Relaxed surfaces of W3Ni2O8 (P63mc)

Miller indices refer to the conventional cell with roughly a = 5.8 Å, c = 9.9 Å. A slab's termination, or an adsorbate's site, needn't be the most stable one. Unless it was free, the lattice is the bulk crystal's, which may come from another functional.

A (10-10) slab (8 Ni, 32 O and 12 W atoms, net moment 2 μB), relaxed in r2SCAN+U:
52
Lattice="5.7666 0 0 0 9.9778 0 0 0 24.6133" pbc="T T F"
O 1.415 8.973 7.658
O 4.187 8.991 7.662
O 2.797 6.369 7.892
O 5.699 6.583 7.975
W 2.805 0.317 8.317
Ni 5.693 0.138 8.376
Ni 0.092 4.831 8.454
O 4.267 1.431 8.944
O 1.369 1.496 8.862
W 1.478 7.425 8.875
W 4.035 7.436 8.904
O 5.669 8.592 9.706
O 2.89 3.9 9.754
O 2.759 8.878 9.775
O 5.744 3.774 9.955
W 4.052 2.649 10.534
W 1.563 2.592 10.586
O 4.335 6.367 10.607
O 1.361 6.508 10.606
W 2.926 7.507 11.315
Ni 0.01 9.492 11.425
O 2.775 1.312 11.464
O 5.684 1.515 11.513
Ni 5.754 5.225 11.483
O 1.334 3.713 12.278
O 4.407 3.687 12.298
O 1.533 8.679 12.35
O 4.221 8.705 12.348
O 2.865 6.497 13.113
Ni 2.867 0.252 13.156
Ni 2.869 4.505 13.21
O 5.695 6.319 13.165
W 5.714 2.516 13.33
O 4.314 1.373 14.029
O 1.53 1.549 14.046
W 1.228 7.634 14.081
W 4.499 7.577 14.068
O 2.913 8.745 14.679
O 0.195 3.903 14.827
O 3.001 3.619 14.933
O 0.1 8.866 14.915
O 1.519 6.358 15.617
W 4.613 2.476 15.709
W 1.404 2.467 15.786
O 4.375 6.58 15.893
Ni 2.923 9.807 16.189
Ni 2.948 5.133 16.286
W 5.761 5.328 16.259
O 2.958 1.601 16.632
O 0.084 1.404 16.733
O 1.457 4.005 16.965
O 4.458 4.01 16.988

A (10-10) slab (8 Ni, 32 O and 12 W atoms, net moment 2 μB), relaxed in r2SCAN+U:
52
Lattice="5.7666 0 0 0 9.9778 0 0 0 24.6133" pbc="T T F"
O 1.408 9.045 6.453
O 4.083 9.111 6.489
O 2.799 6.454 6.711
O 5.695 6.653 6.821
Ni 5.645 0.163 7.049
O 1.288 1.748 7.105
W 2.641 0.487 7.202
Ni 5.708 4.853 7.188
W 1.493 7.518 7.681
W 4.034 7.554 7.702
O 4.329 1.403 7.808
O 5.666 8.669 8.492
O 5.647 3.692 8.639
O 2.888 3.866 8.55
O 2.751 8.974 8.643
W 1.502 2.484 9.15
W 4.026 2.574 9.277
O 4.32 6.382 9.36
O 1.358 6.494 9.373
W 2.91 7.513 10.061
O 5.657 1.488 10.202
Ni 5.739 5.201 10.2
Ni 0.016 9.497 10.247
O 2.849 1.437 10.31
O 1.269 3.649 10.931
O 4.389 3.649 10.972
O 1.53 8.653 11.142
O 4.223 8.654 11.113
Ni 2.807 4.509 11.754
Ni 2.88 0.174 11.864
O 5.765 6.328 11.906
O 2.871 6.486 11.885
W 0.011 2.511 12.05
O 1.438 1.303 12.664
O 4.349 1.277 12.724
W 4.513 7.477 12.844
W 1.267 7.637 12.893
O 2.885 3.646 13.504
O 0.124 4.019 13.517
O 2.999 8.745 13.462
O 5.749 8.812 13.793
W 1.298 2.422 14.272
W 4.489 2.597 14.266
O 1.466 6.411 14.43
Ni 4.232 9.963 14.449
O 4.398 6.437 14.555
Ni 2.912 5.121 14.943
O 2.967 1.456 14.998
W 0.08 5.201 15.143
O 5.701 1.329 15.187
O 1.477 3.904 15.683
O 4.367 3.979 15.696

A (10-10) slab with OH added as an adsorbate (1 H, 8 Ni, 33 O and 12 W atoms, net moment 3 μB), relaxed in r2SCAN+U with the first 15 atoms held:
54
Lattice="5.7666 0 0 0 9.9778 0 0 0 24.6133" pbc="T T F"
O 1.408 9.045 6.453
O 4.083 9.111 6.489
O 2.799 6.454 6.711
O 5.695 6.653 6.821
Ni 5.645 0.163 7.049
O 1.288 1.748 7.105
W 2.641 0.487 7.202
Ni 5.708 4.853 7.188
W 1.493 7.518 7.681
W 4.034 7.554 7.702
O 4.329 1.403 7.808
O 5.666 8.669 8.492
O 5.647 3.692 8.639
O 2.888 3.866 8.55
O 2.751 8.974 8.643
W 1.496 2.476 9.149
W 4.012 2.567 9.273
O 4.357 6.396 9.361
O 1.389 6.539 9.38
O 5.637 1.456 10.121
W 2.967 7.535 10.095
Ni 0.005 5.195 10.174
Ni 0.096 9.482 10.25
O 2.843 1.454 10.357
O 1.263 3.623 10.928
O 4.36 3.648 10.969
O 4.314 8.681 11.145
O 1.622 8.695 11.198
Ni 2.781 4.451 11.821
O 0.137 6.318 11.865
O 2.958 6.42 11.853
Ni 2.871 0.249 11.985
W 5.726 2.46 11.978
O 1.413 1.457 12.846
W 4.582 7.429 12.809
W 1.378 7.511 12.909
O 4.289 1.421 12.984
O 3.049 8.663 13.481
O 2.82 3.649 13.615
O 5.702 3.505 13.807
O 5.739 8.649 13.874
O 4.431 6.12 14.301
O 1.478 6.345 14.454
Ni 4.422 9.899 14.484
W 1.546 2.346 14.634
W 4.116 2.545 14.751
Ni 2.883 5.137 14.976
O 5.622 1.37 15.315
O 2.941 1.103 15.398
W 0.026 5.285 15.445
O 1.452 3.943 15.804
O 4.279 3.888 15.986
O 0.068 6.439 16.942
H 0.658 7.2 16.872

A (10-10) slab with OH added as an adsorbate (1 H, 8 Ni, 33 O and 12 W atoms, net moment 1 μB), relaxed in r2SCAN+U with the first 15 atoms held:
54
Lattice="5.7666 0 0 0 9.9778 0 0 0 24.6133" pbc="T T F"
O 1.408 9.045 6.453
O 4.083 9.111 6.489
O 2.799 6.454 6.711
O 5.695 6.653 6.821
Ni 5.645 0.163 7.049
O 1.288 1.748 7.105
W 2.641 0.487 7.202
Ni 5.708 4.853 7.188
W 1.493 7.518 7.681
W 4.034 7.554 7.702
O 4.329 1.403 7.808
O 5.666 8.669 8.492
O 5.647 3.692 8.639
O 2.888 3.866 8.55
O 2.751 8.974 8.643
W 1.499 2.477 9.149
W 4.014 2.57 9.276
O 4.351 6.394 9.363
O 1.386 6.536 9.38
O 5.639 1.459 10.125
W 2.964 7.535 10.087
Ni 0.005 5.206 10.192
Ni 0.071 9.472 10.248
O 2.844 1.454 10.359
O 1.277 3.63 10.926
O 4.359 3.651 10.977
O 4.283 8.672 11.141
O 1.59 8.684 11.187
Ni 2.782 4.473 11.839
O 0.147 6.278 11.9
O 2.971 6.455 11.875
Ni 2.864 0.239 11.992
W 5.747 2.475 11.97
O 1.419 1.471 12.853
W 1.361 7.533 12.892
W 4.582 7.462 12.854
O 4.289 1.458 12.996
O 3.025 8.742 13.491
O 2.831 3.699 13.656
O 0.001 3.49 13.809
O 5.729 8.738 13.808
O 4.4 6.223 14.355
O 1.439 6.341 14.44
Ni 4.379 9.895 14.535
W 1.609 2.329 14.646
W 4.16 2.533 14.732
Ni 2.888 5.183 15.067
O 5.633 1.374 15.33
W 0.082 5.193 15.314
O 2.969 1.121 15.45
O 1.456 3.883 15.853
O 4.304 3.955 15.929
H 0.218 7.306 16.696
O 5.703 6.399 16.851

A (10-10) slab with OH added as an adsorbate (1 H, 8 Ni, 33 O and 12 W atoms, net moment 1 μB), relaxed in r2SCAN+U with the first 15 atoms held:
54
Lattice="5.7666 0 0 0 9.9778 0 0 0 24.6133" pbc="T T F"
O 1.408 9.045 6.453
O 4.083 9.111 6.489
O 2.799 6.454 6.711
O 5.695 6.653 6.821
Ni 5.645 0.163 7.049
O 1.288 1.748 7.105
W 2.641 0.487 7.202
Ni 5.708 4.853 7.188
W 1.493 7.518 7.681
W 4.034 7.554 7.702
O 4.329 1.403 7.808
O 5.666 8.669 8.492
O 5.647 3.692 8.639
O 2.888 3.866 8.55
O 2.751 8.974 8.643
W 1.496 2.477 9.152
W 4.012 2.569 9.276
O 4.356 6.397 9.365
O 1.391 6.536 9.379
O 5.637 1.456 10.128
W 2.964 7.535 10.088
Ni 0.012 5.201 10.189
Ni 0.092 9.473 10.249
O 2.843 1.455 10.359
O 1.265 3.622 10.928
O 4.353 3.659 10.971
O 4.306 8.66 11.145
O 1.618 8.694 11.193
Ni 2.77 4.476 11.821
O 0.203 6.282 11.894
O 2.996 6.456 11.874
Ni 2.857 0.249 11.997
W 5.717 2.473 11.979
W 4.61 7.477 12.836
O 1.402 1.466 12.852
W 1.384 7.508 12.908
O 4.278 1.441 12.99
O 3.029 8.722 13.492
O 2.799 3.67 13.618
O 5.691 3.517 13.808
O 5.704 8.693 13.855
O 4.43 6.082 14.246
O 1.482 6.381 14.485
Ni 4.359 9.92 14.513
W 1.524 2.362 14.635
W 4.097 2.562 14.748
Ni 2.876 5.153 14.995
O 5.603 1.39 15.322
O 2.927 1.126 15.414
W 0.016 5.284 15.419
O 1.444 3.96 15.808
O 4.264 3.907 15.981
O 0.002 6.444 16.915
H 0.603 7.199 16.874

A (10-10) slab with O added as an adsorbate (8 Ni, 33 O and 12 W atoms), relaxed in r2SCAN+U with the first 15 atoms held:
53
Lattice="5.7666 0 0 0 9.9778 0 0 0 24.6133" pbc="T T F"
O 1.408 9.045 6.453
O 4.083 9.111 6.489
O 2.799 6.454 6.711
O 5.695 6.653 6.821
Ni 5.645 0.163 7.049
O 1.288 1.748 7.105
W 2.641 0.487 7.202
Ni 5.708 4.853 7.188
W 1.493 7.518 7.681
W 4.034 7.554 7.702
O 4.329 1.403 7.808
O 5.666 8.669 8.492
O 5.647 3.692 8.639
O 2.888 3.866 8.55
O 2.751 8.974 8.643
W 1.498 2.476 9.143
W 4.016 2.569 9.276
O 4.359 6.402 9.373
O 1.396 6.563 9.388
O 5.639 1.446 10.098
W 2.985 7.551 10.112
Ni 0.01 5.211 10.194
Ni 0.099 9.475 10.25
O 2.844 1.46 10.361
O 1.275 3.645 10.899
O 4.373 3.66 10.959
O 1.619 8.7 11.218
O 4.311 8.687 11.166
Ni 2.788 4.507 11.778
O 0.153 6.325 11.91
O 3.001 6.473 11.917
Ni 2.881 0.278 12.017
W 5.76 2.469 11.957
O 1.455 1.521 12.86
W 4.615 7.492 12.873
W 1.373 7.561 12.923
O 4.301 1.483 12.988
O 3.058 8.744 13.52
O 2.866 3.781 13.601
O 5.764 3.53 13.729
O 5.758 8.784 13.828
O 4.487 6.274 14.438
Ni 4.419 0.01 14.527
O 1.43 6.359 14.486
W 1.591 2.474 14.624
W 4.184 2.658 14.703
Ni 2.918 5.235 15.009
O 5.658 1.493 15.311
O 2.993 1.244 15.391
W 0.071 5.492 15.666
O 1.474 4.071 15.809
O 4.402 4.048 15.92
O 0.069 6.378 17.098

A (10-10) slab (8 Ni, 32 O and 12 W atoms, net moment 2 μB), relaxed in r2SCAN+U with the first 15 atoms held:
52
Lattice="5.7666 0 0 0 9.9778 0 0 0 24.6133" pbc="T T F"
O 1.408 9.045 6.453
O 4.083 9.111 6.489
O 2.799 6.454 6.711
O 5.695 6.653 6.821
Ni 5.645 0.163 7.049
O 1.288 1.748 7.105
W 2.641 0.487 7.202
Ni 5.708 4.853 7.188
W 1.493 7.518 7.681
W 4.034 7.554 7.702
O 4.329 1.403 7.808
O 5.666 8.669 8.492
O 5.647 3.692 8.639
O 2.888 3.866 8.55
O 2.751 8.974 8.643
W 1.499 2.479 9.142
W 4.017 2.572 9.274
O 4.353 6.399 9.375
O 1.387 6.555 9.39
O 5.639 1.446 10.092
W 2.976 7.546 10.105
Ni 0.002 5.216 10.205
Ni 0.084 9.474 10.247
O 2.845 1.462 10.357
O 1.28 3.65 10.902
O 4.372 3.657 10.964
O 1.604 8.694 11.197
O 4.293 8.69 11.157
Ni 2.793 4.505 11.798
W 0.003 2.463 11.948
O 0.106 6.322 11.944
O 2.978 6.479 11.921
Ni 2.894 0.28 11.998
O 1.461 1.511 12.849
W 4.599 7.491 12.879
W 1.374 7.612 12.923
O 4.3 1.49 12.987
O 3.081 8.794 13.493
O 2.874 3.799 13.638
O 0.024 3.477 13.735
O 0.057 8.832 13.798
O 1.484 6.457 14.502
Ni 4.445 9.974 14.514
W 1.636 2.429 14.626
O 4.431 6.439 14.554
W 4.207 2.631 14.715
Ni 2.925 5.264 15.061
O 5.666 1.467 15.328
O 3.004 1.218 15.417
W 0.127 5.361 15.425
O 1.481 3.979 15.851
O 4.352 4.049 15.923

A (10-10) slab with O2H added as an adsorbate (1 H, 8 Ni, 34 O and 12 W atoms, net moment 1 μB), relaxed in r2SCAN+U with the first 15 atoms held:
55
Lattice="5.7666 0 0 0 9.9778 0 0 0 24.6133" pbc="T T F"
O 1.408 9.045 6.453
O 4.083 9.111 6.489
O 2.799 6.454 6.711
O 5.695 6.653 6.821
Ni 5.645 0.163 7.049
O 1.288 1.748 7.105
W 2.641 0.487 7.202
Ni 5.708 4.853 7.188
W 1.493 7.518 7.681
W 4.034 7.554 7.702
O 4.329 1.403 7.808
O 5.666 8.669 8.492
O 5.647 3.692 8.639
O 2.888 3.866 8.55
O 2.751 8.974 8.643
W 1.502 2.48 9.15
W 4.019 2.569 9.276
O 4.35 6.391 9.362
O 1.389 6.554 9.386
O 5.646 1.458 10.134
W 2.982 7.542 10.093
Ni 0.005 5.217 10.187
Ni 0.089 9.469 10.254
O 2.849 1.458 10.361
O 1.299 3.66 10.91
O 4.384 3.646 10.977
O 4.284 8.691 11.145
O 1.615 8.685 11.207
Ni 2.808 4.492 11.826
O 0.068 6.317 11.882
O 2.977 6.472 11.893
Ni 2.939 0.245 11.994
W 0.02 2.497 11.971
O 4.386 1.404 12.943
O 1.512 1.551 12.885
W 4.598 7.446 12.875
W 1.363 7.574 12.908
O 3.116 8.754 13.501
O 2.937 3.731 13.639
O 0.085 3.551 13.805
O 0.132 8.744 13.836
O 1.462 6.156 14.274
O 4.46 6.366 14.5
Ni 4.51 9.897 14.535
W 1.679 2.373 14.661
W 4.236 2.544 14.677
Ni 2.963 5.205 15.021
O 0.028 1.385 15.3
O 3.084 1.131 15.42
W 0.134 5.249 15.431
O 1.53 3.764 15.882
O 4.358 4.068 15.889
O 0.48 6.149 17.016
O 5.571 7.467 17.293
H 0.354 7.726 18.047

A (10-10) slab with O2H added as an adsorbate (1 H, 8 Ni, 34 O and 12 W atoms, net moment 1 μB), relaxed in r2SCAN+U with the first 15 atoms held:
55
Lattice="5.7666 0 0 0 9.9778 0 0 0 24.6133" pbc="T T F"
O 1.408 9.045 6.453
O 4.083 9.111 6.489
O 2.799 6.454 6.711
O 5.695 6.653 6.821
Ni 5.645 0.163 7.049
O 1.288 1.748 7.105
W 2.641 0.487 7.202
Ni 5.708 4.853 7.188
W 1.493 7.518 7.681
W 4.034 7.554 7.702
O 4.329 1.403 7.808
O 5.666 8.669 8.492
O 5.647 3.692 8.639
O 2.888 3.866 8.55
O 2.751 8.974 8.643
W 1.501 2.482 9.153
W 4.024 2.57 9.278
O 4.317 6.383 9.353
O 1.361 6.493 9.368
W 2.909 7.512 10.06
O 5.657 1.49 10.203
Ni 5.74 5.194 10.181
O 2.847 1.43 10.315
Ni 0.022 9.494 10.255
O 1.27 3.645 10.935
O 4.385 3.644 10.973
O 4.225 8.653 11.118
O 1.531 8.643 11.164
Ni 2.808 4.497 11.758
O 0.003 6.323 11.844
Ni 2.873 0.154 11.875
O 2.866 6.468 11.87
W 0.006 2.522 12.055
O 1.418 1.288 12.666
O 4.348 1.269 12.73
W 4.517 7.433 12.828
W 1.256 7.575 12.892
O 2.878 3.602 13.492
O 2.998 8.68 13.492
O 0.091 4.015 13.574
O 5.719 8.74 13.815
W 1.288 2.413 14.259
W 4.488 2.578 14.258
O 4.45 6.205 14.385
O 1.381 6.276 14.364
Ni 4.224 9.938 14.447
Ni 2.893 5.068 14.879
O 2.957 1.442 14.991
O 5.685 1.315 15.183
W 0.075 5.2 15.413
O 1.482 3.881 15.691
O 4.353 3.985 15.728
O 5.197 6.513 17.079
O 0.594 5.637 17.232
H 4.532 6.054 17.625

A (10-10) slab with O2H added as an adsorbate (1 H, 8 Ni, 34 O and 12 W atoms, net moment 1 μB), relaxed in r2SCAN+U with the first 15 atoms held:
55
Lattice="5.7666 0 0 0 9.9778 0 0 0 24.6133" pbc="T T F"
O 1.408 9.045 6.453
O 4.083 9.111 6.489
O 2.799 6.454 6.711
O 5.695 6.653 6.821
Ni 5.645 0.163 7.049
O 1.288 1.748 7.105
W 2.641 0.487 7.202
Ni 5.708 4.853 7.188
W 1.493 7.518 7.681
W 4.034 7.554 7.702
O 4.329 1.403 7.808
O 5.666 8.669 8.492
O 5.647 3.692 8.639
O 2.888 3.866 8.55
O 2.751 8.974 8.643
W 1.501 2.482 9.152
W 4.023 2.57 9.279
O 4.319 6.383 9.353
O 1.363 6.498 9.368
W 2.914 7.515 10.063
O 5.655 1.492 10.203
Ni 5.743 5.195 10.178
O 2.847 1.432 10.317
Ni 0.023 9.497 10.253
O 1.269 3.645 10.932
O 4.385 3.649 10.971
O 4.229 8.655 11.119
O 1.533 8.647 11.164
Ni 2.804 4.499 11.754
O 0.014 6.325 11.845
Ni 2.872 0.157 11.878
O 2.873 6.47 11.873
W 0.004 2.525 12.055
O 1.415 1.29 12.67
O 4.346 1.274 12.733
W 4.525 7.44 12.831
W 1.261 7.573 12.891
O 2.876 3.609 13.492
O 2.997 8.684 13.492
O 0.094 4.016 13.566
O 5.712 8.749 13.812
W 1.288 2.419 14.256
W 4.489 2.586 14.257
O 4.456 6.211 14.383
O 1.376 6.285 14.374
Ni 4.222 9.945 14.452
Ni 2.893 5.079 14.874
O 2.956 1.452 14.993
O 5.686 1.327 15.187
W 0.072 5.21 15.427
O 1.482 3.901 15.691
O 4.352 3.993 15.726
O 5.132 6.477 17.105
O 0.565 5.648 17.253
H 4.486 5.98 17.64

A (10-10) slab (8 Ni, 32 O and 12 W atoms, net moment 2 μB), relaxed in r2SCAN+U with the first 15 atoms held:
52
Lattice="5.7666 0 0 0 9.9778 0 0 0 24.6133" pbc="T T F"
O 1.408 9.045 6.453
O 4.083 9.111 6.489
O 2.799 6.454 6.711
O 5.695 6.653 6.821
Ni 5.645 0.163 7.049
O 1.288 1.748 7.105
W 2.641 0.487 7.202
Ni 5.708 4.853 7.188
W 1.493 7.518 7.681
W 4.034 7.554 7.702
O 4.329 1.403 7.808
O 5.666 8.669 8.492
O 5.647 3.692 8.639
O 2.888 3.866 8.55
O 2.751 8.974 8.643
W 1.493 2.481 9.142
W 4.02 2.575 9.277
O 4.357 6.395 9.371
O 1.388 6.524 9.379
W 2.955 7.522 10.084
O 5.638 1.486 10.176
Ni 0.007 5.205 10.208
Ni 0.082 9.511 10.246
O 2.84 1.443 10.316
O 1.259 3.626 10.913
O 4.368 3.673 10.969
O 4.29 8.669 11.125
O 1.594 8.665 11.167
Ni 2.759 4.519 11.749
Ni 2.867 0.179 11.883
O 0.167 6.349 11.904
O 2.979 6.483 11.919
W 5.737 2.514 12.044
O 1.396 1.3 12.676
O 4.299 1.316 12.746
W 4.592 7.547 12.838
W 1.35 7.562 12.922
O 0.099 3.999 13.429
O 2.837 3.707 13.534
O 2.978 8.746 13.486
O 5.628 8.809 13.81
W 1.265 2.466 14.22
W 4.477 2.666 14.258
O 4.503 6.266 14.418
Ni 4.162 0.054 14.483
O 1.445 6.494 14.568
Ni 2.881 5.168 14.948
O 2.931 1.542 15.015
O 5.674 1.414 15.198
W 0.043 5.325 15.459
O 1.346 4.041 15.731
O 4.338 4.039 15.744

A (10-10) slab with O2H added as an adsorbate (1 H, 8 Ni, 34 O and 12 W atoms, net moment 1 μB), relaxed in r2SCAN+U with the first 15 atoms held:
55
Lattice="5.7666 0 0 0 9.9778 0 0 0 24.6133" pbc="T T F"
O 1.408 9.045 6.453
O 4.083 9.111 6.489
O 2.799 6.454 6.711
O 5.695 6.653 6.821
Ni 5.645 0.163 7.049
O 1.288 1.748 7.105
W 2.641 0.487 7.202
Ni 5.708 4.853 7.188
W 1.493 7.518 7.681
W 4.034 7.554 7.702
O 4.329 1.403 7.808
O 5.666 8.669 8.492
O 5.647 3.692 8.639
O 2.888 3.866 8.55
O 2.751 8.974 8.643
W 1.502 2.481 9.15
W 4.021 2.571 9.282
O 4.326 6.38 9.356
O 1.365 6.496 9.369
W 2.92 7.508 10.059
O 5.656 1.473 10.181
Ni 5.752 5.171 10.178
O 2.843 1.425 10.309
Ni 0.044 9.495 10.261
O 1.271 3.641 10.928
O 4.384 3.646 10.971
O 4.236 8.657 11.103
O 1.549 8.613 11.203
Ni 2.802 4.468 11.81
O 0.06 6.345 11.842
Ni 2.868 0.162 11.868
O 2.883 6.474 11.881
W 0.009 2.496 12.056
O 4.347 1.245 12.712
O 1.425 1.284 12.668
W 4.522 7.45 12.816
W 1.265 7.523 12.922
O 2.865 3.591 13.527
O 0.101 4.004 13.491
O 2.956 8.663 13.462
O 5.687 8.766 13.724
W 4.465 2.576 14.246
W 1.288 2.429 14.267
O 4.431 6.259 14.29
O 1.438 6.397 14.359
Ni 4.186 9.946 14.453
O 2.949 1.429 14.989
O 5.68 1.304 15.16
W 5.741 5.113 15.302
Ni 2.934 5.229 15.283
O 1.457 3.933 15.709
O 4.346 3.869 15.753
O 3.456 6.301 16.844
O 4.928 6.079 17.023
H 5.213 6.979 17.228

A (10-10) slab with O2H added as an adsorbate (1 H, 8 Ni, 34 O and 12 W atoms, net moment 1 μB), relaxed in r2SCAN+U with the first 15 atoms held:
55
Lattice="5.7666 0 0 0 9.9778 0 0 0 24.6133" pbc="T T F"
O 1.408 9.045 6.453
O 4.083 9.111 6.489
O 2.799 6.454 6.711
O 5.695 6.653 6.821
Ni 5.645 0.163 7.049
O 1.288 1.748 7.105
W 2.641 0.487 7.202
Ni 5.708 4.853 7.188
W 1.493 7.518 7.681
W 4.034 7.554 7.702
O 4.329 1.403 7.808
O 5.666 8.669 8.492
O 5.647 3.692 8.639
O 2.888 3.866 8.55
O 2.751 8.974 8.643
W 1.501 2.484 9.154
W 4.022 2.572 9.279
O 4.326 6.375 9.35
O 1.365 6.498 9.369
W 2.926 7.507 10.058
O 5.651 1.487 10.202
Ni 5.744 5.195 10.186
O 2.848 1.429 10.312
Ni 0.019 9.49 10.252
O 1.269 3.639 10.945
O 4.375 3.646 10.982
O 4.232 8.64 11.125
O 1.542 8.652 11.142
Ni 2.797 4.494 11.813
Ni 2.886 0.154 11.867
O 0.012 6.334 11.861
O 2.892 6.471 11.865
W 5.758 2.51 12.047
O 1.413 1.276 12.659
O 4.343 1.263 12.73
W 4.534 7.434 12.855
W 1.284 7.608 12.874
O 0.077 4.023 13.498
O 3.021 8.69 13.48
O 2.869 3.621 13.56
O 5.758 8.765 13.806
W 1.298 2.401 14.238
W 4.471 2.595 14.266
O 1.436 6.29 14.294
O 4.544 6.295 14.516
Ni 4.245 9.938 14.457
O 2.956 1.434 14.982
O 5.686 1.324 15.171
W 0.2 5.12 15.209
Ni 2.933 5.223 15.262
O 4.44 3.974 15.743
O 1.451 3.825 15.758
O 0.883 6.142 16.884
O 2.372 6.211 16.885
H 0.711 5.791 17.769

A (10-10) slab with O2H added as an adsorbate (1 H, 8 Ni, 34 O and 12 W atoms, net moment 3 μB), relaxed in r2SCAN+U with the first 15 atoms held:
55
Lattice="5.7666 0 0 0 9.9778 0 0 0 24.6133" pbc="T T F"
O 1.408 9.045 6.453
O 4.083 9.111 6.489
O 2.799 6.454 6.711
O 5.695 6.653 6.821
Ni 5.645 0.163 7.049
O 1.288 1.748 7.105
W 2.641 0.487 7.202
Ni 5.708 4.853 7.188
W 1.493 7.518 7.681
W 4.034 7.554 7.702
O 4.329 1.403 7.808
O 5.666 8.669 8.492
O 5.647 3.692 8.639
O 2.888 3.866 8.55
O 2.751 8.974 8.643
W 1.501 2.481 9.151
W 4.022 2.573 9.283
O 4.326 6.383 9.354
O 1.367 6.487 9.367
W 2.909 7.507 10.056
O 5.652 1.48 10.188
Ni 5.744 5.175 10.179
O 2.844 1.429 10.311
Ni 0.03 9.492 10.26
O 1.265 3.638 10.929
O 4.379 3.657 10.972
O 4.246 8.611 11.143
O 1.554 8.648 11.156
Ni 2.789 4.467 11.809
O 0.084 6.363 11.841
Ni 2.861 0.166 11.866
O 2.92 6.472 11.876
W 0 2.499 12.058
O 1.405 1.274 12.675
O 4.328 1.259 12.713
W 4.553 7.444 12.846
W 1.32 7.528 12.903
O 2.832 3.596 13.529
O 0.105 4.007 13.494
O 2.994 8.664 13.463
O 5.655 8.76 13.721
W 4.451 2.591 14.246
O 4.348 6.276 14.224
W 1.276 2.428 14.267
O 1.346 6.379 14.439
Ni 4.189 9.959 14.467
O 2.938 1.439 14.993
O 5.659 1.32 15.17
W 0 5.127 15.31
Ni 2.871 5.25 15.275
O 4.302 3.925 15.701
O 1.411 3.903 15.763
O 3.444 6.376 16.78
O 4.9 6.107 17
H 5.205 6.992 17.238

A (10-10) slab (8 Ni, 32 O and 12 W atoms, net moment 4 μB), relaxed in r2SCAN+U with the first 15 atoms held:
52
Lattice="5.7666 0 0 0 9.9778 0 0 0 24.6133" pbc="T T F"
O 1.408 9.045 6.453
O 4.083 9.111 6.489
O 2.799 6.454 6.711
O 5.695 6.653 6.821
Ni 5.645 0.163 7.049
O 1.288 1.748 7.105
W 2.641 0.487 7.202
Ni 5.708 4.853 7.188
W 1.493 7.518 7.681
W 4.034 7.554 7.702
O 4.329 1.403 7.808
O 5.666 8.669 8.492
O 5.647 3.692 8.639
O 2.888 3.866 8.55
O 2.751 8.974 8.643
W 1.5 2.478 9.142
W 4.023 2.574 9.279
O 4.333 6.389 9.366
O 1.372 6.51 9.378
W 2.93 7.523 10.075
O 5.649 1.478 10.167
Ni 5.745 5.184 10.193
O 2.845 1.435 10.31
Ni 0.033 9.496 10.259
O 1.262 3.639 10.903
O 4.38 3.666 10.957
O 4.255 8.627 11.167
O 1.563 8.667 11.161
Ni 2.781 4.501 11.738
Ni 2.871 0.191 11.875
O 0.077 6.394 11.884
O 2.948 6.493 11.92
W 0.002 2.497 12.052
O 1.433 1.316 12.676
O 4.321 1.302 12.731
W 4.56 7.477 12.902
W 1.332 7.574 12.91
O 0.106 4.007 13.407
O 2.86 3.7 13.504
O 2.999 8.716 13.476
O 5.659 8.826 13.711
W 4.489 2.669 14.249
W 1.278 2.485 14.26
O 4.346 6.397 14.369
Ni 4.189 0.062 14.47
O 1.393 6.435 14.463
O 2.954 1.529 15.009
Ni 2.862 5.146 14.97
O 5.672 1.391 15.18
W 0.092 5.25 15.449
O 4.333 4.054 15.701
O 1.475 3.927 15.753
